Relaxed structures: F-43m AlAs(110) on Ia-3 Mg3P2(110)

9 cells of AlAs(110) on 2 of Mg3P2(110), with [1-1-4] along [001]; the film is strained by −0.4% and −0.4% in the plane and +0.4% along its normal. The learned potential PET-MAD placed the film on the substrate, for up to three pairs of terminations. DFT then relaxed up to 6 Å on each side of the interface, with the rest of the substrate held and the rest of the film rigid, and the same atoms of each slab alone.

The interface (81 Al, 81 As, 120 Mg and 80 P atoms), relaxed in r2SCAN+rVV10:
362
Lattice="6.91 9.7722 0 -13.82 9.7722 0 0 0 51.2" pbc="T T F"
P -8.829 9.979 6.802
P 1.536 9.979 6.802
Mg -9.512 12.309 6.943
Mg 0.853 12.309 6.943
Mg 0.942 4.81 6.955
P -5.197 7.393 6.959
P 5.168 7.393 6.959
P -12.032 12.253 7.03
P -1.667 12.253 7.03
Mg -2.513 14.582 6.955
P -1.514 4.699 7.181
Mg -2.938 6.688 7.216
Mg -7.536 7.98 7.242
Mg 2.829 7.98 7.242
P -4.969 14.472 7.181
Mg -6.394 16.46 7.216
Mg -0.648 2.337 7.489
Mg -11.172 9.878 7.535
Mg -0.807 9.878 7.535
Mg -4.103 12.109 7.489
P -8.456 6.114 8.855
P 1.909 6.114 8.855
Mg -4.47 8.783 8.923
Mg 5.895 8.783 8.923
Mg -5.817 5.986 8.958
Mg -7.906 10.779 8.991
Mg 2.459 10.779 8.991
Mg -9.272 15.758 8.958
P -1.925 8.296 9.088
P -5.38 18.069 9.088
Mg -2.806 3.778 9.224
P -8.758 13.287 9.164
P 1.607 13.287 9.164
Mg -6.261 13.55 9.224
Mg 2.455 3.569 9.298
Mg -0.598 6.092 9.263
Mg -1 13.341 9.298
Mg -4.053 15.864 9.263
P -1.9 1.343 9.359
P -5.355 11.115 9.359
Mg -7.944 7.316 11.041
Mg 2.421 7.316 11.041
Mg -11.202 9.653 10.986
Mg -0.837 9.653 10.986
P -5.357 7.455 11.071
P 5.008 7.455 11.071
Mg -0.607 2.58 11.227
Mg -4.062 12.352 11.227
P -1.721 4.902 11.263
Mg -2.875 7.204 11.314
P -8.642 9.781 11.266
P 1.723 9.781 11.266
P -5.176 14.675 11.263
Mg -6.33 16.976 11.314
P -11.927 12.105 11.438
P -1.561 12.105 11.438
Mg -6.081 9.868 11.525
Mg 4.284 9.868 11.525
Mg -9.31 12.246 11.471
Mg 1.055 12.246 11.471
Mg -2.85 3.682 13.227
Mg -5.855 6.284 13.229
P -11.929 8.435 13.166
P -1.564 8.435 13.166
Mg -6.305 13.454 13.227
Mg -9.31 16.056 13.229
Mg -0.605 5.996 13.281
Mg -4.06 15.768 13.281
P -1.564 1.452 13.366
Mg 2.4 3.871 13.45
P -8.474 6.338 13.366
P 1.891 6.338 13.366
P -5.019 11.225 13.366
Mg -1.055 13.643 13.45
Mg -9.399 8.79 13.503
Mg 0.966 8.79 13.503
Mg -12.854 10.755 13.504
Mg -2.489 10.755 13.504
P -5.346 3.78 13.565
P -8.801 13.552 13.565
Mg -5.944 9.771 15.206
Mg 4.421 9.771 15.206
P -1.891 5.002 15.282
Mg -2.626 7.52 15.26
P -5.346 14.774 15.282
Mg -6.081 17.292 15.26
Mg -9.536 11.928 15.427
Mg 0.829 11.928 15.427
P 1.728 2.443 15.481
Mg -0.829 2.73 15.536
P -5.183 7.329 15.481
P 5.183 7.329 15.481
P -1.728 12.215 15.481
Mg -4.284 12.502 15.536
Mg -7.739 7.138 15.702
Mg 2.626 7.138 15.702
P -8.474 9.657 15.681
P 1.891 9.657 15.681
Mg -4.421 4.887 15.757
Mg -7.876 14.659 15.757
P -1.564 1.106 17.397
P -5.019 10.878 17.397
Mg 2.489 3.903 17.458
Mg -0.966 5.868 17.46
Mg -12.765 10.787 17.513
Mg -2.4 10.787 17.513
Mg -0.966 13.675 17.458
Mg -4.421 15.641 17.46
P -1.891 8.32 17.597
P -8.801 13.206 17.597
P 1.564 13.206 17.597
P -5.346 18.092 17.597
Mg -4.51 8.374 17.734
Mg 5.855 8.374 17.734
Mg -9.76 8.662 17.681
Mg 0.605 8.662 17.681
Mg -7.515 10.977 17.736
Mg 2.85 10.977 17.736
P -8.801 6.223 17.797
P 1.564 6.223 17.797
Mg -4.284 4.79 19.437
Mg -7.739 14.562 19.437
Mg -1.055 2.413 19.492
P 1.564 2.558 19.513
Mg -4.51 12.185 19.492
P -1.891 12.331 19.513
P -1.728 4.886 19.713
Mg -7.515 7.458 19.658
Mg 2.85 7.458 19.658
P -8.638 9.772 19.713
P 1.728 9.772 19.713
P -5.183 14.658 19.713
Mg -9.76 12.087 19.767
Mg 0.605 12.087 19.767
P -5.019 7.214 19.913
Mg -2.4 7.36 19.934
P -8.474 16.986 19.913
Mg -5.855 17.132 19.934
Mg 0.829 4.982 19.988
Mg -2.626 14.755 19.988
P -4.996 3.592 21.612
Mg 0.496 8.462 21.594
Mg -2.482 10.997 21.584
Mg -9.756 8.628 21.728
Mg 2.867 10.941 21.692
P -8.508 13.332 21.669
Mg 5.921 8.887 21.826
Mg -7.553 10.876 21.787
P -5.072 11.139 21.791
Mg -12.727 11.275 21.777
P -1.541 1.567 21.918
Mg -6.093 5.823 21.907
P 1.986 6.326 21.883
P -8.579 6.36 21.867
Mg -5.97 13.62 21.912
Mg -2.447 4.008 22.017
Mg -4.61 8.655 21.963
P -12.228 8.766 22.005
P -2.004 8.508 22.051
Mg -9.244 15.73 22.089
P 1.35 9.909 23.424
Mg 0.898 4.799 23.482
Mg 0.65 12.318 23.512
Mg -2.546 14.515 23.6
Mg 2.786 7.942 23.812
P -8.759 9.922 23.84
P -1.864 12.128 23.752
P 5.349 7.683 23.933
Mg -9.456 12.506 23.874
Mg -5.953 16.886 23.885
Mg -2.86 6.959 24
P -5.436 7.093 23.995
P -5.044 14.536 24.018
P 1.758 2.516 24.13
Mg -1.146 9.753 24.106
Mg -4.406 11.951 24.147
P -1.475 4.879 24.219
Mg -7.964 7.485 24.239
Mg -11.235 9.824 24.245
Mg -0.856 2.359 24.319
Mg -4.915 8.91 25.627
Mg -6.53 13.529 25.747
Mg -5.969 5.36 25.809
P -2.476 8.594 25.83
Mg 2.093 10.209 25.79
P 1.527 12.637 25.854
Mg 4.377 6.621 25.957
P -1.666 15.203 25.952
P -5.975 11.108 26.057
P -8.91 14.002 26.082
P -4.905 18.016 26.069
Mg -1.383 12.642 26.197
Mg -4.171 15.612 26.232
Mg -7.334 18.749 26.157
Mg -2.697 3.965 26.348
Mg -0.418 6.948 26.253
P 2.133 7.733 26.305
Mg -8.366 10.344 26.4
Mg -11.203 13.161 26.462
P -1.265 1.603 26.805
As 1 4.598 28.105
As -8.123 8.256 28.085
Al -10.594 8.728 28.093
As -10.586 11.146 28.07
As -2.898 11.415 28.108
As -5.583 14.399 28.136
Al -7.961 5.845 28.238
Al 3.324 8.429 28.246
Al -2.815 8.959 28.19
Al -5.289 11.925 28.166
Al 1.583 12.49 28.214
Al -8.007 14.895 28.175
As -8.187 17.396 28.183
Al 0.681 2.188 28.315
As 3.75 10.971 28.263
As -5.608 5.13 28.372
Al -1.431 5.277 28.387
As -0.909 7.655 28.65
As -4.478 8.179 30.05
Al 2.251 5.343 30.112
Al -6.877 8.855 30.128
As -6.802 11.281 30.08
As 0.312 11.267 30.08
Al -9.241 11.903 30.071
Al -2.029 12.118 30.219
As -9.233 14.328 30.193
As -2.205 14.567 30.168
Al -4.558 15.215 30.222
As -4.639 17.647 30.178
Al -6.976 18.332 30.185
As 2.369 7.8 30.348
As -0.023 1.237 30.386
Al -2.275 2.122 30.427
Al -4.504 5.747 30.384
Al 0.176 8.78 30.392
As -2.362 4.548 30.475
As 1.218 4.635 32.222
As -7.981 7.997 32.183
Al -10.333 8.715 32.189
Al -3.422 8.833 32.191
As -10.265 11.155 32.192
As -3.327 11.277 32.177
Al -5.699 11.996 32.183
Al 1.221 12.053 32.229
As -5.708 14.433 32.23
Al -8.037 15.172 32.193
Al -1.112 15.333 32.233
Al 1.25 2.189 32.257
As -5.724 4.739 32.259
Al -1.065 5.508 32.275
As -1.123 7.974 32.294
Al 3.554 8.66 32.27
As 3.452 11.087 32.342
As -7.995 17.611 32.263
As 0.066 1.419 34.241
Al -2.242 2.229 34.242
As -2.237 4.676 34.241
Al -4.545 5.487 34.242
Al 2.365 5.486 34.242
As -4.54 7.934 34.241
As 2.37 7.934 34.241
Al -6.848 8.744 34.242
Al 0.062 8.744 34.242
As -6.844 11.191 34.241
As 0.066 11.191 34.241
Al -9.152 12.001 34.242
Al -2.242 12.001 34.242
As -9.147 14.449 34.241
As -2.237 14.449 34.241
Al -4.545 15.259 34.242
As -4.54 17.706 34.241
Al -6.848 18.516 34.242
Al 1.213 2.229 36.252
As -5.692 4.676 36.252
As 1.218 4.676 36.252
Al -1.09 5.487 36.252
As -7.995 7.934 36.252
As -1.085 7.934 36.252
Al -10.303 8.744 36.252
Al -3.393 8.744 36.252
Al 3.517 8.744 36.252
As -10.299 11.191 36.252
As -3.389 11.191 36.252
As 3.521 11.191 36.252
Al -5.697 12.001 36.252
Al 1.213 12.001 36.252
As -5.692 14.449 36.252
Al -8 15.259 36.252
Al -1.09 15.259 36.252
As -7.995 17.706 36.252
As 0.066 1.419 38.263
Al -2.242 2.229 38.263
As -2.237 4.676 38.263
Al -4.545 5.487 38.263
Al 2.365 5.486 38.263
As -4.54 7.934 38.263
As 2.37 7.934 38.263
Al -6.848 8.744 38.263
Al 0.062 8.744 38.263
As -6.844 11.191 38.263
As 0.066 11.191 38.263
Al -9.152 12.001 38.263
Al -2.242 12.001 38.263
As -9.147 14.449 38.263
As -2.237 14.449 38.263
Al -4.545 15.259 38.263
As -4.54 17.706 38.263
Al -6.848 18.516 38.263
Al 1.226 2.241 40.249
Al -1.077 5.498 40.249
Al -10.29 8.755 40.249
Al -3.381 8.755 40.249
Al 3.53 8.755 40.249
Al -5.684 12.013 40.249
Al 1.226 12.013 40.249
Al -7.987 15.27 40.249
Al -1.077 15.27 40.249
As -5.669 4.694 40.291
As 1.241 4.694 40.291
As -7.973 7.952 40.291
As -1.063 7.952 40.291
As -10.276 11.209 40.291
As -3.366 11.209 40.291
As 3.544 11.209 40.291
As -5.669 14.467 40.291
As -7.973 17.724 40.291
As 0.058 1.421 42.255
As -2.246 4.678 42.255
As -4.549 7.936 42.255
As 2.361 7.935 42.255
As -6.852 11.193 42.255
As 0.058 11.193 42.255
As -9.156 14.45 42.255
As -2.246 14.45 42.255
As -4.549 17.708 42.255
Al -2.258 2.227 42.375
Al -4.561 5.484 42.375
Al 2.349 5.484 42.375
Al -6.864 8.742 42.375
Al 0.046 8.742 42.375
Al -9.168 11.999 42.375
Al -2.258 11.999 42.375
Al -4.561 15.257 42.375
Al -6.864 18.514 42.375
Al 1.568 2.479 43.822
Al -7.645 5.736 43.822
Al -0.735 5.736 43.822
Al -9.949 8.993 43.822
Al -3.039 8.993 43.822
Al 3.871 8.993 43.822
Al -5.342 12.251 43.822
Al 1.568 12.251 43.822
Al -7.645 15.508 43.822
As -5.549 4.778 44.505
As 1.361 4.778 44.505
As -7.853 8.035 44.505
As -0.943 8.035 44.505
As -10.156 11.292 44.505
As -3.246 11.292 44.505
As 3.664 11.292 44.505
As -5.549 14.55 44.505
As -7.853 17.807 44.505

The strained slab of F-43m AlAs(110) alone (81 Al and 81 As atoms), relaxed in r2SCAN+rVV10:
162
Lattice="6.91 9.7722 0 -13.82 9.7722 0 0 0 30.24" pbc="T T F"
As -5.644 4.811 6.859
As 1.266 4.811 6.859
As -7.947 8.069 6.859
As -1.037 8.068 6.859
As -10.25 11.326 6.859
As -3.34 11.326 6.859
As 3.57 11.326 6.859
As -5.644 14.583 6.859
As -7.947 17.841 6.859
Al 1.466 2.509 7.542
Al -7.747 5.767 7.542
Al -0.837 5.767 7.542
Al -10.05 9.024 7.543
Al -3.141 9.024 7.542
Al 3.769 9.024 7.543
Al -5.444 12.282 7.542
Al 1.467 12.282 7.543
Al -7.747 15.539 7.542
Al -2.35 2.255 8.998
Al -4.653 5.512 8.998
Al 2.257 5.512 8.998
Al -6.956 8.77 8.998
Al -0.047 8.77 8.998
Al -9.26 12.027 8.998
Al -2.35 12.027 8.997
Al -4.653 15.285 8.997
Al -6.957 18.542 8.997
As -0.036 1.448 9.107
As -2.339 4.705 9.107
As -4.643 7.963 9.108
As 2.267 7.963 9.108
As -6.946 11.22 9.107
As -0.036 11.22 9.107
As -9.249 14.478 9.107
As -2.339 14.478 9.107
As -4.643 17.735 9.107
Al 1.128 2.274 11.118
As -5.767 4.728 11.075
As 1.143 4.728 11.075
Al -1.175 5.531 11.118
As -8.07 7.985 11.075
As -1.16 7.985 11.075
Al -10.389 8.789 11.118
Al -3.479 8.789 11.118
Al 3.432 8.789 11.118
As -10.373 11.243 11.075
As -3.463 11.243 11.075
As 3.447 11.242 11.075
Al -5.782 12.046 11.118
Al 1.128 12.046 11.118
As -5.766 14.5 11.075
Al -8.085 15.303 11.118
Al -1.175 15.303 11.118
As -8.07 17.757 11.075
As -0.031 1.458 13.106
Al -2.339 2.268 13.107
As -2.335 4.715 13.106
Al -4.643 5.526 13.107
Al 2.267 5.526 13.107
As -4.638 7.973 13.106
As 2.272 7.973 13.106
Al -6.946 8.783 13.107
Al -0.036 8.783 13.107
As -6.941 11.23 13.106
As -0.031 11.23 13.106
Al -9.249 12.041 13.107
Al -2.339 12.041 13.107
As -9.245 14.488 13.106
As -2.335 14.488 13.106
Al -4.643 15.298 13.107
As -4.638 17.745 13.106
Al -6.946 18.555 13.107
Al 1.116 2.268 15.117
As -5.79 4.715 15.117
As 1.12 4.715 15.117
Al -1.188 5.526 15.117
As -8.093 7.973 15.117
As -1.183 7.973 15.117
Al -10.401 8.783 15.117
Al -3.491 8.783 15.117
Al 3.419 8.783 15.117
As -10.396 11.23 15.117
As -3.486 11.23 15.117
As 3.424 11.23 15.117
Al -5.794 12.041 15.117
Al 1.116 12.041 15.117
As -5.79 14.488 15.117
Al -8.098 15.298 15.117
Al -1.188 15.298 15.117
As -8.093 17.745 15.117
As -0.031 1.458 17.127
Al -2.339 2.268 17.128
As -2.335 4.715 17.127
Al -4.643 5.526 17.128
Al 2.267 5.526 17.128
As -4.638 7.973 17.127
As 2.272 7.973 17.127
Al -6.946 8.783 17.128
Al -0.036 8.783 17.128
As -6.941 11.23 17.127
As -0.031 11.23 17.127
Al -9.249 12.041 17.128
Al -2.339 12.041 17.128
As -9.245 14.488 17.127
As -2.335 14.488 17.127
Al -4.643 15.298 17.128
As -4.638 17.745 17.127
Al -6.946 18.555 17.128
Al 1.129 2.28 19.114
Al -1.175 5.537 19.114
Al -10.388 8.795 19.114
Al -3.478 8.795 19.114
Al 3.432 8.795 19.114
Al -5.781 12.052 19.114
Al 1.129 12.052 19.114
Al -8.085 15.309 19.114
Al -1.175 15.309 19.114
As -5.767 4.734 19.156
As 1.143 4.734 19.156
As -8.07 7.991 19.156
As -1.16 7.991 19.156
As -10.374 11.248 19.156
As -3.464 11.248 19.156
As 3.446 11.248 19.156
As -5.767 14.506 19.156
As -8.07 17.763 19.156
As -0.04 1.46 21.12
As -2.343 4.717 21.12
As -4.647 7.975 21.12
As 2.263 7.975 21.12
As -6.95 11.232 21.12
As -0.04 11.232 21.12
As -9.253 14.49 21.12
As -2.343 14.49 21.12
As -4.647 17.747 21.12
Al -2.355 2.266 21.239
Al -4.659 5.524 21.239
Al 2.251 5.524 21.239
Al -6.962 8.781 21.239
Al -0.052 8.781 21.239
Al -9.265 12.039 21.239
Al -2.355 12.038 21.239
Al -4.659 15.296 21.239
Al -6.962 18.553 21.239
Al 1.47 2.518 22.686
Al -7.743 5.775 22.686
Al -0.833 5.775 22.686
Al -10.046 9.033 22.686
Al -3.136 9.033 22.686
Al 3.774 9.033 22.686
Al -5.44 12.29 22.686
Al 1.47 12.29 22.686
Al -7.743 15.547 22.686
As -5.647 4.817 23.37
As 1.263 4.817 23.37
As -7.95 8.074 23.37
As -1.04 8.074 23.37
As -10.254 11.332 23.37
As -3.344 11.332 23.37
As 3.567 11.332 23.37
As -5.647 14.589 23.37
As -7.95 17.846 23.37

The interface (81 Al, 81 As, 120 Mg and 80 P atoms), relaxed in r2SCAN+rVV10:
362
Lattice="6.91 9.7722 0 -13.82 9.7722 0 0 0 51.2" pbc="T T F"
P -8.395 6.042 6.779
P 1.97 6.042 6.779
P -1.824 8.316 6.967
P -8.902 13.149 7.045
P 1.463 13.149 7.045
P -5.279 18.088 6.967
Mg -7.907 10.848 7.069
Mg 2.458 10.848 7.069
P -1.976 1.398 7.2
Mg -5.966 5.837 7.165
Mg -4.086 9.114 7.163
Mg 6.279 9.114 7.163
P -5.431 11.17 7.2
Mg -9.421 15.609 7.165
Mg -0.38 6.368 7.311
Mg -3.835 16.14 7.311
Mg 2.368 3.721 7.431
Mg -1.087 13.493 7.431
Mg -3.045 3.669 7.528
Mg -6.5 13.441 7.528
Mg -11.23 9.647 8.805
Mg -0.865 9.647 8.805
Mg -7.958 7.288 8.912
Mg 2.407 7.288 8.912
P -5.291 7.511 8.92
P 5.074 7.511 8.92
Mg -0.622 2.533 9.089
P -1.613 4.895 9.134
Mg -2.764 7.211 9.113
Mg -4.077 12.305 9.089
P -5.068 14.667 9.134
Mg -6.219 16.983 9.113
P -8.682 9.751 9.18
P 1.684 9.751 9.18
Mg -6.133 9.912 9.424
Mg 4.232 9.912 9.424
P -11.965 12.056 9.387
P -1.6 12.056 9.387
Mg -9.35 12.225 9.426
Mg 1.015 12.225 9.426
Mg -2.82 3.701 11.146
Mg -5.83 6.312 11.118
P -1.575 8.423 11.094
Mg -6.275 13.473 11.146
Mg -9.285 16.084 11.118
P -5.03 18.195 11.094
Mg -0.594 6.023 11.231
Mg -4.049 15.795 11.231
P -1.575 1.45 11.285
P -8.458 6.345 11.285
P 1.907 6.345 11.285
P -5.03 11.222 11.285
Mg 2.387 3.877 11.372
Mg -9.437 8.777 11.431
Mg 0.928 8.777 11.431
Mg -12.872 10.724 11.439
Mg -2.507 10.724 11.439
Mg -1.068 13.649 11.372
P -5.334 3.797 11.474
P -8.789 13.569 11.474
Mg -5.944 9.771 13.114
Mg 4.421 9.771 13.114
P -1.891 5.002 13.19
Mg -2.626 7.52 13.169
P -5.346 14.774 13.19
Mg -6.081 17.292 13.169
Mg -9.536 11.928 13.335
Mg 0.829 11.928 13.335
P 1.728 2.443 13.39
Mg -0.829 2.73 13.445
P -5.183 7.329 13.39
P 5.183 7.329 13.39
P -1.728 12.215 13.39
Mg -4.284 12.502 13.445
Mg -7.739 7.138 13.611
Mg 2.626 7.138 13.611
P -8.474 9.657 13.59
P 1.891 9.657 13.59
Mg -4.421 4.887 13.666
Mg -7.876 14.659 13.666
P -1.564 1.106 15.306
P -5.019 10.878 15.306
Mg 2.489 3.903 15.367
Mg -0.966 5.868 15.369
Mg -12.765 10.787 15.422
Mg -2.4 10.787 15.422
Mg -0.966 13.675 15.367
Mg -4.421 15.641 15.369
P -1.891 8.32 15.506
P -8.801 13.206 15.506
P 1.564 13.206 15.506
P -5.346 18.092 15.506
Mg -4.51 8.374 15.643
Mg 5.855 8.374 15.643
Mg -9.76 8.662 15.59
Mg 0.605 8.662 15.59
Mg -7.515 10.977 15.645
Mg 2.85 10.977 15.645
P -8.801 6.223 15.706
P 1.564 6.223 15.706
Mg -4.284 4.79 17.346
Mg -7.739 14.562 17.346
Mg -1.055 2.413 17.401
P 1.564 2.558 17.422
Mg -4.51 12.185 17.401
P -1.891 12.331 17.422
P -1.728 4.886 17.622
Mg -7.515 7.458 17.567
Mg 2.85 7.458 17.567
P -8.638 9.772 17.622
P 1.728 9.772 17.622
P -5.183 14.658 17.622
Mg -9.76 12.087 17.676
Mg 0.605 12.087 17.676
P -5.019 7.214 17.821
Mg -2.4 7.36 17.843
P -8.474 16.986 17.821
Mg -5.855 17.132 17.843
Mg 0.829 4.982 17.897
Mg -2.626 14.755 17.897
P -5.019 3.549 19.538
P -8.474 13.322 19.538
Mg -9.76 8.568 19.599
Mg 0.605 8.568 19.599
Mg -12.765 11.17 19.6
Mg -2.4 11.17 19.6
P -1.564 1.452 19.737
P -8.474 6.338 19.737
P 1.891 6.338 19.737
Mg -7.515 10.882 19.653
Mg 2.85 10.882 19.653
P -5.019 11.225 19.737
Mg -4.51 8.757 19.822
Mg 5.855 8.757 19.822
Mg -2.489 3.904 19.874
Mg -5.944 5.869 19.876
P -12.256 8.666 19.937
P -1.891 8.666 19.937
Mg -5.944 13.676 19.874
Mg -9.399 15.642 19.876
Mg -2.547 14.625 21.549
Mg 1.09 4.854 21.577
P -8.785 9.853 21.641
P 1.569 9.867 21.645
Mg -9.568 12.353 21.558
Mg 0.762 12.359 21.624
Mg -2.62 7.065 21.799
Mg 2.746 7.653 21.832
P -1.77 12.166 21.836
P -5.223 7.302 21.882
P 5.274 7.456 21.913
Mg -7.798 7.557 21.934
P -12.094 12.186 21.885
Mg -6.044 16.854 21.852
Mg -0.834 2.334 22.082
P -1.502 4.858 22.087
Mg -4.285 11.986 22.104
P -5.039 14.514 22.064
Mg -0.978 9.737 22.151
Mg -11.337 9.768 22.157
P 2.252 5.972 23.585
Mg -6.088 5.661 23.734
P -1.732 15.68 23.726
Mg -3.11 3.849 23.804
Mg -7.832 10.631 23.781
Mg 2.537 10.719 23.795
P -8.631 13.103 23.778
Mg -9.076 15.632 23.795
Mg 5.913 9.131 23.941
Mg -0.217 6.319 24.033
P -1.852 8.245 23.979
Mg -4.319 8.372 24.023
P 1.324 13.003 24.028
Mg -6.223 13.515 24.045
P -5.369 18.162 24.01
Mg -11.236 13.28 24.12
Mg -1.432 13.176 24.179
P -1.888 1.724 24.27
Mg -4.186 15.852 24.258
P -4.98 11.135 24.555
Mg -1.292 9.979 25.733
P -3.118 11.861 25.749
P -5.542 6.864 25.789
Mg 2.45 7.109 25.907
Mg -8.155 6.864 26.015
P -8.599 9.423 25.987
Mg -11.183 9.613 25.989
P 1.407 9.568 25.983
Mg -9.057 12.046 26.01
Mg -6.614 17.121 25.988
Mg -6.066 9.289 26.073
P -5.721 14.83 26.099
Mg -0.124 3.094 26.173
P 4.922 8.216 26.156
P -11.53 12.069 26.284
P 0.089 5.622 26.376
Mg 3.95 10.585 26.429
Mg 1.388 12.185 26.509
Mg -1.861 7.196 26.642
Mg -5.625 12.433 26.999
As 3.602 5.53 28.027
Al -2.829 12.961 28.038
As -2.763 15.403 28.007
Al 5.984 9.223 28.134
As -0.687 11.906 28.131
As -5.447 18.347 28.105
As -1.106 1.975 28.235
Al -3.35 3.1 28.171
As -3.142 5.566 28.221
Al -5.28 6.662 28.163
As 1.332 8.723 28.241
Al -5.146 15.864 28.195
Al 1.248 6.138 28.312
Al -1.051 9.413 28.345
Al -7.905 9.771 28.344
As -7.95 12.19 28.32
Al -10.526 12.952 28.261
As -5.556 9.084 28.487
As -4.284 12.2 30.036
As -6.554 5.563 30.086
As -6.627 15.32 30.128
Al -9.048 15.997 30.07
Al 0.086 2.926 30.201
Al -8.86 6.299 30.197
As -9.05 8.741 30.22
As 4.845 8.656 30.21
Al -11.361 9.475 30.194
Al 2.603 9.621 30.185
Al 0.266 12.869 30.206
As 0.143 5.405 30.324
Al -2.14 6.277 30.291
As -11.404 11.921 30.256
As 2.547 12.051 30.26
Al -6.662 12.917 30.266
As -2.122 8.739 30.395
Al -4.326 9.766 30.383
As 3.73 5.466 32.183
Al -5.528 6.319 32.194
Al 1.412 6.27 32.226
As 1.421 8.735 32.175
Al 5.972 9.525 32.21
Al -7.854 9.571 32.212
As -7.822 12.013 32.218
As -0.918 12.05 32.203
Al -10.159 12.8 32.204
Al -3.215 12.89 32.205
As -3.196 15.318 32.192
Al -5.533 16.074 32.201
As -5.547 18.508 32.239
As -0.954 2.193 32.267
Al -3.23 3.051 32.254
As -3.25 5.481 32.29
As -5.543 8.786 32.26
Al -0.871 9.597 32.271
Al 0.232 3.051 34.231
As -6.673 5.498 34.23
As 0.237 5.498 34.23
Al -2.071 6.308 34.231
As -8.977 8.755 34.23
As -2.067 8.755 34.23
As 4.843 8.755 34.23
Al -11.285 9.566 34.231
Al -4.375 9.566 34.231
Al 2.535 9.566 34.231
As -11.28 12.013 34.23
As -4.37 12.013 34.23
As 2.54 12.013 34.23
Al -6.678 12.823 34.231
Al 0.232 12.823 34.231
As -6.673 15.27 34.23
Al -8.981 16.081 34.231
Al -2.071 16.081 34.231
As -0.915 2.241 36.241
Al -3.223 3.051 36.242
As -3.218 5.498 36.241
As 3.692 5.498 36.241
Al -5.526 6.308 36.242
Al 1.384 6.308 36.242
As -5.522 8.755 36.241
As 1.388 8.755 36.241
Al -7.83 9.566 36.242
Al -0.92 9.566 36.242
Al 5.99 9.566 36.242
As -7.825 12.013 36.241
As -0.915 12.013 36.241
Al -10.133 12.823 36.242
Al -3.223 12.823 36.242
As -3.218 15.27 36.241
Al -5.526 16.081 36.242
As -5.522 18.528 36.241
Al 0.232 3.051 38.253
As -6.673 5.498 38.252
As 0.237 5.498 38.252
Al -2.071 6.308 38.253
As -8.977 8.755 38.252
As -2.067 8.755 38.252
As 4.843 8.755 38.252
Al -11.285 9.566 38.253
Al -4.375 9.566 38.253
Al 2.535 9.566 38.253
As -11.28 12.013 38.252
As -4.37 12.013 38.252
As 2.54 12.013 38.252
Al -6.678 12.823 38.253
Al 0.232 12.823 38.253
As -6.673 15.27 38.252
Al -8.981 16.081 38.253
Al -2.071 16.081 38.253
Al -3.21 3.062 40.239
Al -5.513 6.32 40.239
Al 1.397 6.32 40.239
Al -7.817 9.577 40.239
Al -0.907 9.577 40.239
Al 6.003 9.577 40.239
Al -10.12 12.835 40.239
Al -3.21 12.835 40.239
Al -5.513 16.092 40.239
As -0.892 2.259 40.281
As -3.196 5.516 40.281
As 3.714 5.516 40.281
As -12.409 8.773 40.281
As -5.499 8.774 40.281
As 1.411 8.773 40.281
As -7.802 12.031 40.281
As -0.892 12.031 40.281
As -3.196 15.288 40.281
As -6.682 5.5 42.245
As 0.228 5.5 42.245
As -8.985 8.757 42.245
As -2.075 8.757 42.245
As 4.835 8.757 42.245
As -11.289 12.015 42.245
As -4.379 12.015 42.245
As 2.531 12.015 42.245
As -6.682 15.272 42.245
Al 0.216 3.049 42.364
Al -2.087 6.306 42.364
Al -11.301 9.564 42.364
Al -4.391 9.564 42.364
Al 2.519 9.564 42.364
Al -6.694 12.821 42.364
Al 0.216 12.821 42.364
Al -8.997 16.078 42.364
Al -2.087 16.078 42.364
Al -2.868 3.3 43.811
Al -5.172 6.558 43.811
Al 1.738 6.558 43.811
Al -7.475 9.815 43.811
Al -0.565 9.815 43.811
Al 6.345 9.815 43.811
Al -9.778 13.073 43.811
Al -2.868 13.073 43.811
Al -5.172 16.33 43.811
As -0.772 2.342 44.495
As -3.076 5.599 44.495
As 3.835 5.599 44.495
As -12.289 8.857 44.495
As -5.379 8.857 44.495
As 1.531 8.857 44.495
As -7.682 12.114 44.495
As -0.772 12.114 44.495
As -3.075 15.372 44.495
